Relaxed point defects in Bi2S3 (Pnma)

Each is one defect in a periodic cell, named by the atoms that it adds and removes. Nearby atoms may have rearranged, and its site needn't be the most stable one. Unless it was free, the lattice is the bulk crystal's, which may come from another functional.

One S vacancy (Bi24S35), relaxed in r2SCAN+rVV10:
59
Lattice="0 0 11.0764 11.3609 0 0 11.3609 11.9612 11.0764" pbc="T T T"
Bi 11.615 0.997 1.95
S 8.137 0.997 2.085
Bi 5.913 0.997 3.421
S 2.541 0.997 3.511
S 10.808 2.991 4.122
S 7.023 2.947 4.9
Bi 13.172 3.053 5.202
Bi 9.538 0.997 5.917
Bi 9.515 4.98 5.914
S 15.658 4.948 6.156
S 11.935 0.997 6.991
S 11.903 4.994 6.983
Bi 5.481 2.716 7.415
Bi 16.877 6.977 7.403
S 8.919 2.971 7.691
S 8.905 6.977 7.682
S 3.215 2.949 8.877
S 14.587 6.977 8.902
Bi 11.215 2.974 9.149
Bi 11.197 6.977 9.161
S 6.24 0.997 9.618
S 6.263 5.003 9.638
S 17.624 8.952 9.638
S 9.973 4.974 10.447
S 9.973 8.98 10.447
S 10.011 0.997 10.496
Bi 3.819 0.997 10.678
Bi 15.238 4.991 10.657
Bi 15.238 8.964 10.657
Bi 7.516 3.068 11.402
Bi 7.457 6.977 11.402
Bi 18.877 10.886 11.402
S 12.78 3.001 11.726
S 12.731 6.977 11.713
S 12.78 10.954 11.726
S 5.123 2.981 12.468
S 16.432 6.977 12.496
S 16.484 10.974 12.468
Bi 11.492 4.992 13.013
Bi 11.492 8.962 13.013
S 8.093 4.973 13.217
S 19.454 8.982 13.217
S 13.78 4.992 14.476
S 13.78 8.963 14.476
Bi 5.787 4.966 14.715
Bi 17.148 8.989 14.715
S 10.795 6.977 15.195
S 10.808 10.963 15.198
S 7.046 6.977 15.957
S 18.384 11.008 15.976
Bi 13.211 6.977 16.269
Bi 13.172 10.902 16.278
Bi 9.515 8.975 16.99
S 15.658 9.007 17.233
S 11.903 8.961 18.059
Bi 16.842 11.238 18.491
S 20.279 10.984 18.768
S 14.576 11.006 19.953
Bi 11.215 10.98 20.225
